Relaxed structures: P63/mmc Nb2AlC(0001) on P63mc GaN(11-20)

10 cells of Nb2AlC(0001) on 3 of GaN(11-20), with [1-100] along [1-100]; the film is strained by +2.8% and +0.4% in the plane and −1.4% along its normal. The learned potential PET-MAD placed the film on the substrate, for up to three pairs of terminations. DFT then relaxed up to 6 Å on each side of the interface, with the rest of the substrate held and the rest of the film rigid, and the same atoms of each slab alone.

The interface (20 Al, 20 C, 72 Ga, 72 N and 40 Nb atoms), relaxed in r2SCAN+rVV10:
224
Lattice="0 5.512 0 -15.5482 0 0 0 0 44.8" pbc="T T F"
N -12.298 0.934 6.909
N -7.115 0.934 6.909
N -1.933 0.934 6.909
N -14.89 4.575 6.909
N -9.708 4.575 6.909
N -4.525 4.575 6.909
Ga -10.491 0.725 7.137
Ga -5.309 0.725 7.137
Ga -0.126 0.725 7.137
Ga -13.083 4.783 7.135
Ga -7.901 4.783 7.135
Ga -2.718 4.783 7.135
N -14.906 1.835 8.496
N -9.723 1.835 8.496
N -4.54 1.835 8.496
Ga -12.957 1.857 8.457
Ga -7.774 1.857 8.457
Ga -2.591 1.857 8.457
N -12.315 3.675 8.496
Ga -10.367 3.653 8.457
N -7.133 3.675 8.496
Ga -5.184 3.653 8.457
N -1.95 3.675 8.496
Ga -0.002 3.653 8.457
N -12.325 0.927 10.085
Ga -10.371 0.911 10.113
N -7.143 0.927 10.085
Ga -5.188 0.911 10.113
N -1.96 0.927 10.085
Ga -0.005 0.911 10.113
N -14.917 4.583 10.085
Ga -12.962 4.6 10.113
N -9.734 4.583 10.085
Ga -7.779 4.6 10.113
N -4.551 4.583 10.085
Ga -2.597 4.6 10.113
N -14.909 1.837 11.68
Ga -12.957 1.837 11.68
N -9.727 1.837 11.68
Ga -7.774 1.837 11.68
N -4.544 1.837 11.68
Ga -2.592 1.837 11.68
N -12.318 3.675 11.68
Ga -10.366 3.675 11.68
N -7.135 3.675 11.68
Ga -5.183 3.675 11.68
N -1.953 3.675 11.68
Ga 0 3.675 11.68
N -12.318 0.919 13.271
Ga -10.366 0.919 13.271
N -7.135 0.919 13.271
Ga -5.183 0.919 13.271
N -1.953 0.919 13.271
Ga 0 0.919 13.271
N -14.909 4.593 13.271
Ga -12.957 4.593 13.271
N -9.727 4.593 13.271
Ga -7.774 4.593 13.271
N -4.544 4.593 13.271
Ga -2.592 4.593 13.271
N -14.909 1.837 14.862
Ga -12.957 1.837 14.862
N -9.727 1.837 14.862
Ga -7.774 1.837 14.862
N -4.544 1.837 14.862
Ga -2.592 1.837 14.862
N -12.318 3.675 14.862
Ga -10.366 3.675 14.862
N -7.135 3.675 14.862
Ga -5.183 3.675 14.862
N -1.953 3.675 14.862
Ga 0 3.675 14.862
N -12.318 0.919 16.453
Ga -10.366 0.919 16.453
N -7.135 0.919 16.453
Ga -5.183 0.919 16.453
N -1.953 0.919 16.453
Ga 0 0.919 16.453
N -14.909 4.593 16.453
Ga -12.957 4.593 16.453
N -9.727 4.593 16.453
Ga -7.774 4.593 16.453
N -4.544 4.593 16.453
Ga -2.592 4.593 16.453
N -14.909 1.837 18.045
Ga -12.957 1.837 18.045
N -9.727 1.837 18.045
Ga -7.774 1.837 18.045
N -4.544 1.837 18.045
Ga -2.592 1.837 18.045
N -12.318 3.675 18.045
Ga -10.366 3.675 18.045
N -7.135 3.675 18.045
Ga -5.183 3.675 18.045
N -1.953 3.675 18.045
Ga 0 3.675 18.045
N -12.309 0.903 19.606
N -7.133 0.909 19.618
Ga -5.184 0.925 19.637
N -1.953 0.927 19.632
Ga -0.002 0.93 19.644
N -14.92 4.605 19.621
Ga -12.97 4.599 19.585
N -9.71 4.598 19.625
Ga -7.764 4.587 19.638
N -4.542 4.602 19.629
Ga -10.357 0.918 19.662
Ga -2.591 4.599 19.665
N -12.28 3.622 21.094
Ga -12.953 1.824 21.183
Ga -7.761 1.815 21.212
N -14.902 1.865 21.229
N -4.55 1.865 21.221
Ga -2.606 1.86 21.204
Ga -10.345 3.672 21.201
N -7.143 3.652 21.224
Ga -5.188 3.699 21.223
Ga -0.019 3.686 21.213
N -9.71 1.837 21.288
N -1.96 3.695 21.302
Ga -12.914 4.57 22.592
N -12.263 0.846 22.697
N -7.119 0.813 22.734
N -14.859 4.683 22.693
N -1.94 0.936 22.755
Ga -5.156 0.962 22.834
Ga -0.007 0.978 22.849
N -9.78 4.595 22.809
N -4.506 4.646 22.773
Ga -10.321 0.969 22.948
Ga -7.825 4.504 22.851
Ga -2.556 4.598 22.975
N -12.591 3.447 24.169
N -7.151 3.505 24.331
Ga -5.208 3.814 24.34
Ga -12.928 1.496 24.369
Ga -7.579 1.625 24.388
Ga -2.554 1.74 24.362
N -4.536 1.905 24.443
Ga -14.688 3.862 24.395
Ga -10.721 4.025 24.406
N -14.967 1.821 24.491
N -9.845 1.545 24.867
N -2.18 4.008 24.861
Nb -0.671 2.977 26.284
Nb -2.095 0.206 26.447
Nb -14.583 0.488 26.384
Nb -11.298 0.467 26.427
Nb -5.179 0.512 26.387
Nb -3.611 3.08 26.392
Nb -6.853 3.287 26.45
Nb -8.443 0.447 26.52
Nb -12.904 3.278 26.455
Nb -9.847 3.088 26.596
C -14.504 2.309 27.56
C -5.263 2.298 27.603
C -3.682 4.948 27.583
C -0.531 4.902 27.562
C -12.999 5.059 27.596
C -6.748 5.064 27.614
C -8.29 2.229 27.728
C -2.115 2.173 27.652
C -11.448 2.271 27.687
C -9.901 4.963 27.745
Nb -13.008 1.312 28.828
Nb -3.678 1.298 28.821
Nb -0.537 1.303 28.809
Nb -14.572 4.056 28.815
Nb -5.194 4.064 28.837
Nb -9.899 1.314 28.924
Nb -6.737 1.313 28.857
Nb -2.098 4.043 28.875
Nb -11.467 4.11 28.887
Nb -8.296 4.096 28.896
Al -14.544 0.379 31.086
Al -11.435 0.379 31.086
Al -8.325 0.379 31.086
Al -5.215 0.379 31.086
Al -2.106 0.379 31.086
Al -12.99 3.135 31.086
Al -9.88 3.135 31.086
Al -6.77 3.135 31.086
Al -3.661 3.135 31.086
Al -0.551 3.135 31.086
Nb -12.99 1.305 33.291
Nb -9.88 1.305 33.291
Nb -6.771 1.305 33.291
Nb -3.661 1.305 33.291
Nb -0.551 1.305 33.291
Nb -14.545 4.061 33.291
Nb -11.435 4.061 33.291
Nb -8.325 4.061 33.291
Nb -5.216 4.061 33.291
Nb -2.106 4.061 33.291
C -14.546 2.228 34.518
C -11.436 2.228 34.518
C -8.326 2.228 34.518
C -5.217 2.228 34.518
C -2.107 2.228 34.518
C -12.991 4.984 34.518
C -9.881 4.984 34.518
C -6.772 4.984 34.518
C -3.662 4.984 34.518
C -0.552 4.984 34.518
Nb -14.546 0.391 35.738
Nb -11.436 0.391 35.738
Nb -8.327 0.391 35.738
Nb -5.217 0.391 35.738
Nb -2.107 0.391 35.738
Nb -12.991 3.147 35.738
Nb -9.882 3.147 35.738
Nb -6.772 3.147 35.738
Nb -3.662 3.147 35.738
Nb -0.552 3.147 35.738
Al -12.983 1.319 37.925
Al -9.874 1.319 37.925
Al -6.764 1.319 37.925
Al -3.654 1.319 37.925
Al -0.545 1.319 37.925
Al -14.538 4.075 37.925
Al -11.428 4.075 37.925
Al -8.319 4.075 37.925
Al -5.209 4.075 37.925
Al -2.099 4.075 37.925

The strained slab of P63/mmc Nb2AlC(0001) alone (20 Al, 20 C and 40 Nb atoms), relaxed in r2SCAN+rVV10:
80
Lattice="0 5.512 0 -15.5482 0 0 0 0 25.6" pbc="T T F"
Nb -14.532 0.429 7.055
Nb -11.423 0.429 7.055
Nb -8.313 0.429 7.055
Nb -5.203 0.429 7.055
Nb -2.094 0.429 7.055
Nb -12.977 3.186 7.055
Nb -9.868 3.186 7.055
Nb -6.758 3.186 7.055
Nb -3.648 3.186 7.055
Nb -0.539 3.186 7.055
C -14.532 2.262 8.194
C -11.423 2.262 8.194
C -8.313 2.262 8.194
C -5.203 2.262 8.194
C -2.094 2.262 8.194
C -12.977 5.018 8.194
C -9.868 5.018 8.194
C -6.758 5.018 8.194
C -3.648 5.018 8.194
C -0.539 5.018 8.194
Nb -12.977 1.341 9.438
Nb -9.868 1.341 9.438
Nb -6.758 1.341 9.438
Nb -3.648 1.341 9.438
Nb -0.539 1.341 9.438
Nb -14.532 4.097 9.438
Nb -11.422 4.097 9.438
Nb -8.313 4.097 9.438
Nb -5.203 4.097 9.438
Nb -2.094 4.097 9.438
Al -14.532 0.405 11.674
Al -11.422 0.405 11.674
Al -8.313 0.405 11.674
Al -5.203 0.405 11.674
Al -2.093 0.405 11.674
Al -12.977 3.161 11.674
Al -9.868 3.161 11.674
Al -6.758 3.161 11.674
Al -3.648 3.161 11.674
Al -0.539 3.161 11.674
Nb -12.978 1.331 13.879
Nb -9.868 1.331 13.879
Nb -6.758 1.331 13.879
Nb -3.649 1.331 13.879
Nb -0.539 1.331 13.879
Nb -14.532 4.087 13.879
Nb -11.423 4.087 13.879
Nb -8.313 4.087 13.879
Nb -5.203 4.087 13.879
Nb -2.094 4.087 13.879
C -14.533 2.254 15.106
C -11.424 2.254 15.106
C -8.314 2.254 15.106
C -5.205 2.254 15.106
C -2.095 2.254 15.106
C -12.979 5.01 15.106
C -9.869 5.01 15.106
C -6.759 5.01 15.106
C -3.65 5.01 15.106
C -0.54 5.01 15.106
Nb -14.534 0.417 16.325
Nb -11.424 0.417 16.325
Nb -8.314 0.417 16.325
Nb -5.205 0.417 16.325
Nb -2.095 0.417 16.325
Nb -12.979 3.173 16.325
Nb -9.869 3.173 16.325
Nb -6.759 3.173 16.325
Nb -3.65 3.173 16.325
Nb -0.54 3.173 16.325
Al -12.971 1.345 18.512
Al -9.861 1.345 18.512
Al -6.752 1.345 18.512
Al -3.642 1.345 18.512
Al -0.532 1.345 18.512
Al -14.526 4.101 18.512
Al -11.416 4.101 18.512
Al -8.306 4.101 18.512
Al -5.197 4.101 18.512
Al -2.087 4.101 18.512

The interface (20 Al, 20 C, 72 Ga, 72 N and 40 Nb atoms), relaxed in r2SCAN+rVV10:
224
Lattice="0 5.512 0 -15.5482 0 0 0 0 44.8" pbc="T T F"
N -12.298 0.934 6.955
N -7.115 0.934 6.955
N -1.933 0.934 6.955
N -14.89 4.575 6.955
N -9.708 4.575 6.955
N -4.525 4.575 6.955
Ga -10.491 0.725 7.183
Ga -5.309 0.725 7.183
Ga -0.126 0.725 7.183
Ga -13.083 4.783 7.181
Ga -7.901 4.783 7.181
Ga -2.718 4.783 7.181
N -14.906 1.835 8.542
N -9.723 1.835 8.542
N -4.54 1.835 8.542
Ga -12.957 1.857 8.504
Ga -7.774 1.857 8.504
Ga -2.591 1.857 8.504
N -12.315 3.675 8.542
Ga -10.367 3.653 8.503
N -7.133 3.675 8.542
Ga -5.184 3.653 8.503
N -1.95 3.675 8.542
Ga -0.002 3.653 8.503
N -12.325 0.927 10.131
N -7.143 0.927 10.131
N -1.96 0.927 10.131
N -14.917 4.583 10.131
N -9.734 4.583 10.131
N -4.551 4.583 10.131
Ga -10.371 0.911 10.159
Ga -5.188 0.911 10.159
Ga -0.005 0.911 10.159
Ga -12.962 4.6 10.159
Ga -7.779 4.6 10.159
Ga -2.597 4.6 10.159
N -14.909 1.837 11.726
Ga -12.957 1.837 11.726
N -9.727 1.837 11.726
Ga -7.774 1.837 11.726
N -4.544 1.837 11.726
Ga -2.592 1.837 11.726
N -12.318 3.675 11.726
Ga -10.366 3.675 11.726
N -7.135 3.675 11.726
Ga -5.183 3.675 11.726
N -1.953 3.675 11.726
Ga 0 3.675 11.726
N -12.318 0.919 13.317
Ga -10.366 0.919 13.317
N -7.135 0.919 13.317
Ga -5.183 0.919 13.317
N -1.953 0.919 13.317
Ga 0 0.919 13.317
N -14.909 4.593 13.317
Ga -12.957 4.593 13.317
N -9.727 4.593 13.317
Ga -7.774 4.593 13.317
N -4.544 4.593 13.317
Ga -2.592 4.593 13.317
N -14.909 1.837 14.908
Ga -12.957 1.837 14.908
N -9.727 1.837 14.908
Ga -7.774 1.837 14.908
N -4.544 1.837 14.908
Ga -2.592 1.837 14.908
N -12.318 3.675 14.908
Ga -10.366 3.675 14.908
N -7.135 3.675 14.908
Ga -5.183 3.675 14.908
N -1.953 3.675 14.908
Ga 0 3.675 14.908
N -12.318 0.919 16.5
Ga -10.366 0.919 16.5
N -7.135 0.919 16.5
Ga -5.183 0.919 16.5
N -1.953 0.919 16.5
Ga 0 0.919 16.5
N -14.909 4.593 16.5
Ga -12.957 4.593 16.5
N -9.727 4.593 16.5
Ga -7.774 4.593 16.5
N -4.544 4.593 16.5
Ga -2.592 4.593 16.5
N -14.909 1.837 18.091
Ga -12.957 1.837 18.091
N -9.727 1.837 18.091
Ga -7.774 1.837 18.091
N -4.544 1.837 18.091
Ga -2.592 1.837 18.091
N -12.318 3.675 18.091
Ga -10.366 3.675 18.091
N -7.135 3.675 18.091
Ga -5.183 3.675 18.091
N -1.953 3.675 18.091
Ga 0 3.675 18.091
Ga -15.545 0.92 19.686
N -12.317 0.912 19.665
Ga -10.364 0.911 19.68
N -7.137 0.926 19.681
Ga -5.187 0.915 19.668
N -1.945 0.919 19.671
N -14.907 4.595 19.678
Ga -12.955 4.591 19.677
N -9.723 4.588 19.672
Ga -7.772 4.6 19.688
N -4.54 4.596 19.666
Ga -2.59 4.596 19.688
N -4.542 1.842 21.24
Ga -2.597 1.845 21.246
Ga -10.367 3.652 21.246
Ga -5.183 3.67 21.245
N -14.909 1.837 21.293
Ga -12.952 1.829 21.252
N -9.726 1.821 21.271
Ga -7.782 1.862 21.265
N -12.318 3.66 21.259
N -7.136 3.699 21.298
N -1.948 3.678 21.287
Ga -0.005 3.67 21.252
N -12.274 0.886 22.793
Ga -5.192 0.908 22.811
N -1.966 0.924 22.823
N -7.129 0.953 22.844
N -14.896 4.624 22.828
Ga -12.946 4.584 22.848
N -9.735 4.554 22.829
N -4.508 4.603 22.791
Ga -10.319 0.886 22.887
Ga -0.027 0.928 22.89
Ga -7.788 4.636 22.895
Ga -2.564 4.597 22.908
Ga -12.905 1.726 24.397
N -9.592 1.798 24.438
N -4.67 1.831 24.398
Ga -2.649 1.794 24.411
N -12.445 3.63 24.444
Ga -10.404 3.638 24.398
Ga -15.456 3.661 24.365
Ga -5.127 3.755 24.394
N -14.897 1.813 24.486
Ga -7.616 1.928 24.465
N -1.856 3.649 24.478
N -7.12 3.837 24.536
Al -5.296 1.381 26.172
Al -13.061 4.009 26.249
Al -9.427 1.309 26.276
Al -15.066 1.469 26.343
Al -7.314 4.648 26.269
Al -1.663 3.827 26.378
Al -2.349 1.024 26.641
Al -12.148 1.114 26.62
Al -4.338 4.254 26.623
Al -10.231 4.19 26.679
Nb -15.09 4.988 28.501
Nb -10.431 2.26 28.642
Nb -7.312 2.283 28.559
Nb -4.186 2.266 28.615
Nb -1.072 2.245 28.662
Nb -13.535 2.26 28.658
Nb -11.972 4.981 28.696
Nb -2.653 4.971 28.709
Nb -8.831 5.068 28.681
Nb -5.776 5.074 28.673
C -13.561 0.41 29.841
C -15.081 3.201 29.847
C -8.842 3.196 29.839
C -5.769 3.2 29.823
C -10.417 0.434 29.892
C -4.202 0.441 29.886
C -1.058 0.401 29.854
C -7.306 0.499 29.873
C -11.979 3.163 29.897
C -2.638 3.153 29.898
Nb -15.083 1.333 31.084
Nb -11.98 1.344 31.113
Nb -2.639 1.342 31.111
Nb -8.86 1.381 31.102
Nb -5.753 1.384 31.095
Nb -13.545 4.106 31.095
Nb -10.409 4.101 31.108
Nb -7.306 4.128 31.088
Nb -4.208 4.099 31.106
Nb -1.073 4.101 31.099
Al -13.529 2.293 33.304
Al -10.419 2.293 33.304
Al -7.309 2.293 33.304
Al -4.2 2.293 33.304
Al -1.09 2.293 33.304
Al -15.084 5.049 33.304
Al -11.974 5.049 33.304
Al -8.864 5.049 33.304
Al -5.755 5.049 33.304
Al -2.645 5.049 33.304
Nb -15.079 1.363 35.518
Nb -11.969 1.363 35.518
Nb -8.859 1.363 35.518
Nb -5.75 1.363 35.518
Nb -2.64 1.363 35.518
Nb -13.524 4.119 35.518
Nb -10.414 4.119 35.518
Nb -7.304 4.119 35.518
Nb -4.195 4.119 35.518
Nb -1.085 4.119 35.518
C -13.525 0.438 36.729
C -10.416 0.438 36.729
C -7.306 0.438 36.729
C -4.196 0.438 36.729
C -1.087 0.438 36.729
C -15.08 3.194 36.729
C -11.97 3.194 36.729
C -8.861 3.194 36.729
C -5.751 3.194 36.729
C -2.642 3.194 36.729
Nb -13.525 2.272 37.888
Nb -10.416 2.272 37.888
Nb -7.306 2.272 37.888
Nb -4.197 2.272 37.888
Nb -1.087 2.272 37.888
Nb -15.08 5.027 37.888
Nb -11.971 5.027 37.888
Nb -8.861 5.027 37.888
Nb -5.751 5.027 37.888
Nb -2.642 5.027 37.888

The strained slab of P63/mmc Nb2AlC(0001) alone (20 Al, 20 C and 40 Nb atoms), relaxed in r2SCAN+rVV10:
80
Lattice="0 5.512 0 -15.5482 0 0 0 0 25.6" pbc="T T F"
Al -15.096 1.396 7.099
Al -11.986 1.395 7.099
Al -8.877 1.396 7.098
Al -5.767 1.395 7.099
Al -2.658 1.395 7.099
Al -13.543 4.152 7.098
Al -10.431 4.152 7.099
Al -7.322 4.152 7.099
Al -4.213 4.152 7.099
Al -1.103 4.151 7.099
Nb -13.543 2.327 9.275
Nb -10.433 2.327 9.275
Nb -7.323 2.327 9.275
Nb -4.214 2.327 9.275
Nb -1.104 2.327 9.275
Nb -15.098 5.083 9.275
Nb -11.988 5.083 9.275
Nb -8.878 5.083 9.275
Nb -5.769 5.083 9.275
Nb -2.659 5.083 9.275
C -13.543 0.495 10.507
C -10.433 0.495 10.507
C -7.323 0.495 10.507
C -4.214 0.495 10.507
C -1.104 0.495 10.507
C -15.098 3.251 10.507
C -11.988 3.251 10.507
C -8.878 3.251 10.507
C -5.769 3.251 10.507
C -2.659 3.251 10.507
Nb -15.098 1.415 11.732
Nb -11.988 1.415 11.732
Nb -8.879 1.415 11.732
Nb -5.769 1.415 11.732
Nb -2.659 1.415 11.732
Nb -13.543 4.171 11.732
Nb -10.433 4.171 11.732
Nb -7.324 4.171 11.732
Nb -4.214 4.171 11.732
Nb -1.104 4.171 11.732
Al -13.546 2.348 13.929
Al -10.437 2.348 13.929
Al -7.327 2.348 13.929
Al -4.218 2.348 13.929
Al -1.108 2.348 13.929
Al -15.101 5.104 13.929
Al -11.992 5.104 13.929
Al -8.882 5.104 13.929
Al -5.772 5.104 13.929
Al -2.663 5.104 13.929
Nb -15.097 1.418 16.143
Nb -11.987 1.418 16.143
Nb -8.877 1.418 16.143
Nb -5.768 1.418 16.143
Nb -2.658 1.418 16.143
Nb -13.542 4.174 16.143
Nb -10.432 4.174 16.143
Nb -7.322 4.174 16.143
Nb -4.213 4.174 16.143
Nb -1.103 4.174 16.143
C -13.543 0.493 17.354
C -10.434 0.493 17.354
C -7.324 0.493 17.354
C -4.214 0.493 17.354
C -1.105 0.493 17.354
C -15.098 3.249 17.354
C -11.988 3.249 17.354
C -8.879 3.249 17.354
C -5.769 3.249 17.354
C -2.659 3.249 17.354
Nb -13.543 2.326 18.513
Nb -10.434 2.326 18.513
Nb -7.324 2.326 18.513
Nb -4.214 2.326 18.513
Nb -1.105 2.326 18.513
Nb -15.098 5.082 18.513
Nb -11.989 5.082 18.513
Nb -8.879 5.082 18.513
Nb -5.769 5.082 18.513
Nb -2.66 5.082 18.513
